Relaxed structures: Fd-3m LaPt2(111) on Pm-3m HfIr3(111)

1 cell of LaPt2(111) on 1 of HfIr3(111), with [01-1] along [10-1]; the film is strained by +0.7% and +0.7% in the plane and −0.4% along its normal. The learned potential PET-MAD placed the film on the substrate, for up to three pairs of terminations. DFT then relaxed up to 6 Å on each side of the interface, with the rest of the substrate held and the rest of the film rigid, and the same atoms of each slab alone.

The interface (6 Hf, 18 Ir, 6 La and 12 Pt atoms), relaxed in r2SCAN+rVV10:
42
Lattice="5.5522 0 0 -2.7761 4.8083 0 0 0 40.32" pbc="T T F"
Ir 0.001 1.603 7.143
Ir -1.388 4.003 7.142
Ir 1.383 3.999 7.142
Hf 2.778 1.599 7.168
Hf -0.006 3.208 9.345
Ir 1.391 0.806 9.359
Ir 4.162 0.802 9.359
Ir 2.775 3.201 9.358
Hf 0 0 11.629
Ir 2.776 0 11.629
Ir -1.388 2.404 11.629
Ir 1.388 2.404 11.629
Ir 0.004 1.598 13.901
Hf 2.78 1.601 13.901
Ir -1.386 4.006 13.903
Ir 1.394 4.006 13.901
Hf 0.006 3.202 16.127
Ir 1.386 0.792 16.186
Ir 4.183 0.791 16.186
Ir 2.783 3.213 16.185
Ir -1.35 2.414 18.418
Ir 1.378 2.41 18.415
Hf -2.763 4.801 18.408
Ir 0.01 4.77 18.419
Pt 0.026 3.188 20.6
La 2.799 1.588 20.89
Pt 0.017 1.586 22.792
Pt -1.372 3.996 22.789
Pt 1.41 3.999 22.791
La 2.799 1.591 24.331
Pt -2.756 4.796 25.003
La 0.019 3.196 25.498
Pt 1.411 0.786 27.209
Pt 4.184 0.789 27.215
Pt 2.803 3.196 27.214
La 0.019 3.191 28.896
Pt 2.796 1.589 29.448
La -2.758 4.797 29.922
Pt -1.345 2.396 31.684
Pt 1.402 2.416 31.689
Pt 0.013 4.787 31.693
La 2.777 4.791 33.185

The strained slab of Fd-3m LaPt2(111) alone (6 La and 12 Pt atoms), relaxed in r2SCAN+rVV10:
18
Lattice="5.5522 0 0 -2.7761 4.8083 0 0 0 25.6" pbc="T T F"
Pt -0.007 3.219 6.523
La 2.745 1.614 6.851
Pt -0.004 1.615 8.719
Pt -1.392 4.008 8.719
Pt 1.374 4.012 8.721
La 2.772 1.607 10.307
Pt 5.544 0.007 10.9
La -0.01 3.214 11.443
Pt 1.387 0.803 13.123
Pt 4.16 0.805 13.129
Pt 2.778 3.213 13.129
La -0.005 3.207 14.81
Pt 2.772 1.606 15.362
La 5.546 0.006 15.836
Pt -1.37 2.412 17.599
Pt 1.378 2.432 17.604
Pt -0.011 4.803 17.608
La 2.752 4.807 19.099

The interface (6 Hf, 18 Ir, 6 La and 12 Pt atoms), relaxed in r2SCAN+rVV10:
42
Lattice="5.5522 0 0 -2.7761 4.8083 0 0 0 38.4" pbc="T T F"
Ir 0.001 1.603 6.758
Hf 2.778 1.599 6.783
Ir -1.388 4.003 6.757
Ir 1.383 3.999 6.757
Ir 1.391 0.806 8.974
Ir 4.162 0.802 8.974
Hf -0.006 3.208 8.96
Ir 2.775 3.201 8.973
Hf 0 0 11.245
Ir 2.776 0 11.245
Ir -1.388 2.404 11.245
Ir 1.388 2.404 11.245
Ir -0.003 1.6 13.523
Hf 2.762 1.591 13.503
Ir -1.39 3.999 13.525
Ir 1.376 3.998 13.511
Ir 4.177 0.782 15.75
Ir 2.772 3.216 15.75
Ir 1.394 0.8 15.825
Hf 0.018 3.212 15.797
Ir 4.034 2.317 17.906
Hf 2.745 4.777 18.023
Ir 1.338 2.379 18.155
Ir -0.04 4.759 18.169
La -0.875 2.687 20.341
Pt 1.754 4.205 20.553
La 1.885 1.08 20.912
Pt 4.521 0.979 22.865
Pt 0.355 3.406 22.927
Pt 3.114 3.421 22.859
La 1.707 0.985 24.45
Pt -1.102 2.567 25.099
La 1.7 4.179 25.61
Pt 0.31 1.774 27.292
Pt 3.092 1.774 27.298
Pt -1.078 4.182 27.298
La 1.694 4.181 29.001
Pt 1.696 0.975 29.476
La -1.082 2.582 30.633
Pt 0.284 0.164 31.638
Pt 3.112 0.165 31.64
Pt 1.696 2.616 31.636

The strained slab of Fd-3m LaPt2(111) alone (6 La and 12 Pt atoms), relaxed in r2SCAN+rVV10:
18
Lattice="5.5522 0 0 -2.7761 4.8083 0 0 0 25.6" pbc="T T F"
La -1.125 2.556 7.041
Pt 1.652 4.175 7.557
La 1.657 0.956 8.215
Pt 4.443 0.954 9.817
Pt 0.272 3.349 9.808
Pt 3.059 3.348 9.785
La 1.649 0.957 11.553
Pt -1.124 2.562 12.057
La 1.655 4.157 12.59
Pt 0.265 1.753 14.272
Pt 3.047 1.753 14.278
Pt -1.123 4.161 14.279
La 1.649 4.159 15.981
Pt 1.651 0.953 16.457
La -1.127 2.56 17.613
Pt 0.239 0.142 18.618
Pt 3.067 0.143 18.62
Pt 1.651 2.594 18.616

The interface (6 Hf, 18 Ir, 6 La and 12 Pt atoms), relaxed in r2SCAN+rVV10:
42
Lattice="5.5522 0 0 -2.7761 4.8083 0 0 0 40.32" pbc="T T F"
Ir 0.001 1.603 7.019
Hf 2.778 1.599 7.044
Ir -1.388 4.003 7.019
Ir 1.383 3.999 7.019
Ir 1.391 0.806 9.236
Ir 4.162 0.802 9.235
Hf -0.006 3.208 9.222
Ir 2.775 3.201 9.234
Hf 0 0 11.506
Ir 2.776 0 11.506
Ir -1.388 2.404 11.506
Ir 1.388 2.404 11.506
Ir 0.004 1.594 13.776
Hf 2.779 1.602 13.789
Ir -1.387 4.007 13.779
Ir 1.399 4.009 13.776
Hf 0.011 3.201 15.967
Ir 1.387 0.791 16.07
Ir 4.181 0.794 16.072
Ir 2.786 3.215 16.07
Ir -1.31 2.439 18.266
Ir 1.345 2.432 18.265
Ir 0.012 4.728 18.268
Hf -2.763 4.804 18.344
La 2.798 1.601 20.61
Pt 0.021 1.593 22.302
Pt -1.381 4.021 22.301
Pt 1.425 4.021 22.297
La 2.797 1.615 23.889
Pt 0.027 3.217 24.479
La 0.032 0.006 24.987
Pt 2.802 0.011 26.697
Pt -1.356 2.411 26.696
Pt 1.414 2.411 26.691
La 0.022 0.007 28.37
Pt 2.8 1.612 28.91
La 0.024 3.213 29.505
Pt 1.417 0.811 31.114
Pt 4.188 0.807 31.118
Pt 2.805 3.215 31.125
La 0.021 3.225 33.016
Pt 0.04 0.037 33.317

The strained slab of Fd-3m LaPt2(111) alone (6 La and 12 Pt atoms), relaxed in r2SCAN+rVV10:
18
Lattice="5.5522 0 0 -2.7761 4.8083 0 0 0 25.92" pbc="T T F"
La 2.808 1.594 6.712
Pt 0.161 1.596 8.18
Pt -1.41 3.923 8.169
Pt 1.398 4.121 8.182
La 2.82 1.624 9.949
Pt 0.041 3.227 10.398
La 0.051 0.017 10.936
Pt 2.817 0.02 12.648
Pt -1.341 2.421 12.647
Pt 1.428 2.42 12.642
La 0.036 0.016 14.32
Pt 2.815 1.622 14.861
La 0.039 3.223 15.456
Pt 1.431 0.82 17.065
Pt 4.202 0.816 17.069
Pt 2.82 3.225 17.076
La 0.036 3.235 18.966
Pt 0.055 0.046 19.268
